Relaxed structures: Pnma MoO3(100) on Fm-3m PbTe(110)

6 cells of MoO3(100) on 3 of PbTe(110), with [001] along [1-1-2]; the film is strained by +2.1% and +1.9% in the plane and −2.3% along its normal. The learned potential PET-MAD placed the film on the substrate, for up to three pairs of terminations. DFT then relaxed up to 6 Å on each side of the interface, with the rest of the substrate held and the rest of the film rigid, and the same atoms of each slab alone.

The interface (36 Mo, 108 O, 30 Pb and 30 Te atoms), relaxed in r2SCAN+rVV10:
204
Lattice="4.6017 6.5078 0 -9.2034 6.5078 0 0 0 56" pbc="T T F"
Te -6.905 6.439 6.726
Te -2.303 6.439 6.726
Te 2.298 6.439 6.726
Pb -2.302 3.416 6.903
Pb 2.299 3.416 6.903
Pb -2.302 9.924 6.903
Pb -4.602 6.506 8.834
Pb 0 6.506 8.834
Pb 4.601 6.506 8.834
Te -0.003 3.228 8.956
Te -4.604 9.736 8.956
Te -0.003 9.736 8.956
Pb -2.301 3.254 11.367
Pb 2.301 3.254 11.367
Te -6.902 6.508 11.367
Te -2.301 6.508 11.367
Te 2.301 6.508 11.367
Pb -2.301 9.762 11.367
Pb 0 0 13.668
Te -4.602 3.254 13.668
Te 0 3.254 13.668
Pb -4.602 6.508 13.668
Pb 0 6.508 13.668
Te -4.602 9.762 13.668
Pb -2.301 3.254 15.969
Pb 2.301 3.254 15.969
Te -6.902 6.508 15.969
Te -2.301 6.508 15.969
Te 2.301 6.508 15.969
Pb -2.301 9.762 15.969
Pb 0 0 18.27
Te -4.602 3.254 18.27
Te 0 3.254 18.27
Pb -4.602 6.508 18.27
Pb 0 6.508 18.27
Te -4.602 9.762 18.27
Pb -2.301 3.254 20.571
Pb 2.301 3.254 20.571
Te -6.902 6.508 20.571
Te -2.301 6.508 20.571
Te 2.301 6.508 20.571
Pb -2.301 9.762 20.571
Pb 0 0 22.872
Te -4.602 3.254 22.872
Te 0 3.254 22.872
Pb -4.602 6.508 22.872
Pb 0 6.508 22.872
Te -4.602 9.762 22.872
Te 2.283 6.521 25.149
Te -6.859 6.534 25.25
Te -2.35 6.519 25.309
Pb -2.275 3.236 25.363
Pb -6.882 9.767 25.41
Pb -2.309 9.759 25.357
Pb 0.016 6.357 27.328
Pb -4.618 12.911 27.272
Te -4.6 3.255 27.393
Pb -4.627 6.338 27.448
Te -0.005 3.27 27.466
Te -4.555 9.829 27.459
O -2.711 2.328 29.843
O -3.477 7.706 29.83
O 2.474 3.633 29.853
O -5.955 4.832 29.865
O -0.543 5.8 29.879
O -8.869 6.775 29.872
Mo -2.92 2.275 31.508
Mo -5.996 4.474 31.515
Mo -3.682 7.706 31.509
Mo -6.764 9.885 31.512
Mo -0.634 5.539 31.554
Mo -9.059 6.623 31.553
O -2.391 9.548 31.586
O -1.637 4.119 31.653
O -4.698 6.308 31.729
O 0.679 7.372 31.708
O -7.752 8.457 31.672
O -5.475 11.725 31.682
O -4.3 3.6 31.943
O -5.052 9.03 31.949
O -1.211 1.428 32.032
O 1.049 4.689 32.028
O -7.386 5.763 32.061
O -1.995 6.85 32.053
O -2.707 2.605 33.771
O -5.777 4.754 33.757
O -0.41 5.851 33.776
O -8.835 6.943 33.781
O -3.467 8.036 33.769
O -6.539 10.189 33.769
O -0.003 3.172 34.105
O -3.082 5.337 34.101
O 2.298 6.422 34.103
O -6.127 7.504 34.097
O -0.765 8.595 34.097
O -3.843 10.759 34.104
Mo -1.003 1.763 34.286
Mo -4.07 3.919 34.285
Mo 1.304 5.009 34.286
Mo -7.13 6.096 34.285
Mo -1.77 7.188 34.285
Mo -4.838 9.347 34.286
O -1.121 1.585 35.943
O -4.189 3.754 35.943
O 1.179 4.839 35.943
O -7.257 5.924 35.943
O -1.888 7.008 35.943
O -4.956 9.178 35.943
O -1.504 4.298 36.497
O -4.572 6.467 36.497
O 0.797 7.552 36.497
O -7.639 8.637 36.497
O -2.271 9.721 36.497
O -5.338 11.89 36.497
Mo -1.379 4.466 38.159
Mo -4.447 6.636 38.159
Mo 0.922 7.72 38.159
Mo -7.515 8.805 38.159
Mo -2.146 9.89 38.159
Mo -5.214 12.059 38.159
O -2.663 2.608 38.347
O -5.731 4.778 38.347
O -0.362 5.862 38.347
O -8.799 6.947 38.347
O -3.43 8.032 38.347
O -6.498 10.201 38.347
O -0.021 3.118 38.656
O -3.089 5.287 38.656
O 2.28 6.372 38.656
O -6.157 7.457 38.656
O -0.788 8.541 38.656
O -3.856 10.711 38.656
O -1.587 4.171 40.438
O -4.655 6.341 40.438
O 0.714 7.425 40.438
O -7.723 8.51 40.438
O -2.354 9.594 40.438
O -5.422 11.764 40.438
O -1.24 1.426 40.748
O -4.308 3.595 40.748
O 1.061 4.68 40.748
O -7.376 5.764 40.748
O -2.007 6.849 40.748
O -5.075 9.018 40.748
Mo -0.229 2.826 40.933
Mo -3.297 4.995 40.933
Mo 2.071 6.08 40.933
Mo -6.365 7.165 40.933
Mo -0.996 8.249 40.933
Mo -4.064 10.419 40.933
O -0.109 2.995 42.596
O -3.177 5.165 42.596
O 2.192 6.249 42.596
O -6.245 7.334 42.596
O -0.876 8.419 42.596
O -3.944 10.588 42.596
O -2.794 2.45 43.147
O -5.862 4.619 43.147
O -0.493 5.704 43.147
O -8.93 6.789 43.147
O -3.561 7.873 43.147
O -6.629 10.043 43.147
Mo -2.912 2.284 44.809
Mo -5.979 4.453 44.809
Mo -0.611 5.537 44.809
Mo -9.047 6.622 44.809
Mo -3.678 7.707 44.809
Mo -6.746 9.876 44.809
O -1.604 4.129 45.001
O -4.672 6.299 45.001
O 0.697 7.383 45.001
O -7.74 8.468 45.001
O -2.371 9.553 45.001
O -5.439 11.722 45.001
O -1.2 1.448 45.303
O -4.268 3.617 45.303
O 1.101 4.702 45.303
O -7.336 5.786 45.303
O -1.967 6.871 45.303
O -5.035 9.04 45.303
O -2.709 2.571 47.095
O -5.777 4.74 47.095
O -0.409 5.824 47.095
O -8.845 6.909 47.095
O -3.476 7.994 47.095
O -6.544 10.163 47.095
O 0.005 3.151 47.424
O -3.063 5.321 47.424
O 2.306 6.405 47.424
O -6.131 7.49 47.424
O -0.762 8.575 47.424
O -3.83 10.744 47.424
Mo -0.999 1.744 47.602
Mo -4.067 3.913 47.602
Mo 1.302 4.998 47.602
Mo -7.135 6.083 47.602
Mo -1.766 7.167 47.602
Mo -4.834 9.336 47.602
O -1.123 1.562 49.253
O -4.191 3.732 49.253
O 1.178 4.816 49.253
O -7.259 5.901 49.253
O -1.89 6.986 49.253
O -4.958 9.155 49.253

The strained slab of Pnma MoO3(100) alone (36 Mo and 108 O atoms), relaxed in r2SCAN+rVV10:
144
Lattice="4.6017 6.5078 0 -9.2034 6.5078 0 0 0 33.6" pbc="T T F"
O -2.805 2.456 7.166
O -5.872 4.627 7.167
O -0.501 5.712 7.168
O -8.94 6.796 7.167
O -3.57 7.88 7.167
O -6.638 10.049 7.167
Mo -2.928 2.283 8.819
Mo -5.996 4.452 8.819
Mo -0.626 5.536 8.819
Mo -9.064 6.621 8.819
Mo -3.694 7.705 8.819
Mo -6.762 9.874 8.819
O -1.623 4.124 9.005
O -4.691 6.293 9.003
O 0.676 7.379 9
O -7.76 8.463 9.002
O -2.392 9.548 9.002
O -5.459 11.717 9.002
O -1.215 1.452 9.318
O -4.282 3.621 9.318
O 1.087 4.704 9.319
O -7.351 5.79 9.318
O -1.981 6.874 9.319
O -5.048 9.043 9.319
O -2.705 2.594 11.102
O -5.773 4.762 11.103
O -0.406 5.846 11.103
O -8.841 6.931 11.103
O -3.473 8.017 11.103
O -6.541 10.186 11.103
O 0.002 3.17 11.411
O -3.065 5.338 11.411
O 2.303 6.423 11.412
O -6.133 7.508 11.412
O -0.765 8.593 11.412
O -3.833 10.762 11.412
Mo -0.991 1.763 11.597
Mo -4.059 3.932 11.597
Mo 1.309 5.017 11.597
Mo -7.127 6.101 11.597
Mo -1.759 7.186 11.597
Mo -4.827 9.355 11.597
O -1.115 1.589 13.255
O -4.183 3.758 13.255
O 1.186 4.843 13.255
O -7.25 5.927 13.255
O -1.882 7.012 13.255
O -4.949 9.181 13.255
O -1.497 4.302 13.809
O -4.565 6.471 13.809
O 0.804 7.556 13.809
O -7.633 8.64 13.809
O -2.264 9.725 13.809
O -5.332 11.894 13.809
Mo -1.372 4.47 15.471
Mo -4.44 6.639 15.471
Mo 0.929 7.724 15.471
Mo -7.508 8.809 15.471
Mo -2.139 9.893 15.471
Mo -5.207 12.062 15.471
O -2.656 2.612 15.659
O -5.724 4.781 15.659
O -0.355 5.866 15.659
O -8.792 6.951 15.659
O -3.423 8.035 15.659
O -6.491 10.204 15.659
O -0.014 3.122 15.967
O -3.082 5.291 15.967
O 2.286 6.376 15.967
O -6.15 7.46 15.967
O -0.781 8.545 15.967
O -3.849 10.714 15.967
O -1.58 4.175 17.749
O -4.648 6.344 17.749
O 0.721 7.429 17.749
O -7.716 8.513 17.749
O -2.347 9.598 17.749
O -5.415 11.767 17.749
O -1.234 1.429 18.06
O -4.301 3.599 18.06
O 1.067 4.683 18.06
O -7.369 5.768 18.06
O -2.001 6.853 18.06
O -5.068 9.022 18.06
Mo -0.223 2.83 18.245
Mo -3.29 4.999 18.245
Mo 2.078 6.084 18.245
Mo -6.358 7.168 18.245
Mo -0.99 8.253 18.245
Mo -4.058 10.422 18.245
O -0.102 2.999 19.908
O -3.17 5.168 19.908
O 2.199 6.253 19.908
O -6.238 7.338 19.908
O -0.869 8.422 19.908
O -3.937 10.591 19.908
O -2.788 2.454 20.459
O -5.855 4.623 20.459
O -0.487 5.708 20.459
O -8.923 6.792 20.459
O -3.554 7.877 20.459
O -6.622 10.046 20.459
Mo -2.905 2.287 22.121
Mo -5.973 4.457 22.121
Mo -0.604 5.541 22.121
Mo -9.04 6.626 22.121
Mo -3.672 7.71 22.121
Mo -6.74 9.88 22.121
O -1.597 4.133 22.313
O -4.665 6.302 22.313
O 0.703 7.387 22.313
O -7.733 8.472 22.313
O -2.364 9.556 22.313
O -5.432 11.725 22.313
O -1.194 1.451 22.615
O -4.261 3.621 22.615
O 1.107 4.705 22.615
O -7.329 5.79 22.615
O -1.961 6.875 22.615
O -5.028 9.044 22.615
O -2.703 2.574 24.407
O -5.771 4.743 24.407
O -0.402 5.828 24.407
O -8.838 6.913 24.407
O -3.47 7.997 24.407
O -6.537 10.166 24.407
O 0.011 3.155 24.736
O -3.056 5.324 24.736
O 2.312 6.409 24.736
O -6.124 7.494 24.736
O -0.756 8.578 24.736
O -3.823 10.747 24.736
Mo -0.992 1.748 24.914
Mo -4.06 3.917 24.914
Mo 1.308 5.002 24.914
Mo -7.128 6.086 24.914
Mo -1.759 7.171 24.914
Mo -4.827 9.34 24.914
O -1.117 1.566 26.565
O -4.184 3.735 26.565
O 1.184 4.82 26.565
O -7.252 5.904 26.565
O -1.883 6.989 26.565
O -4.951 9.158 26.565
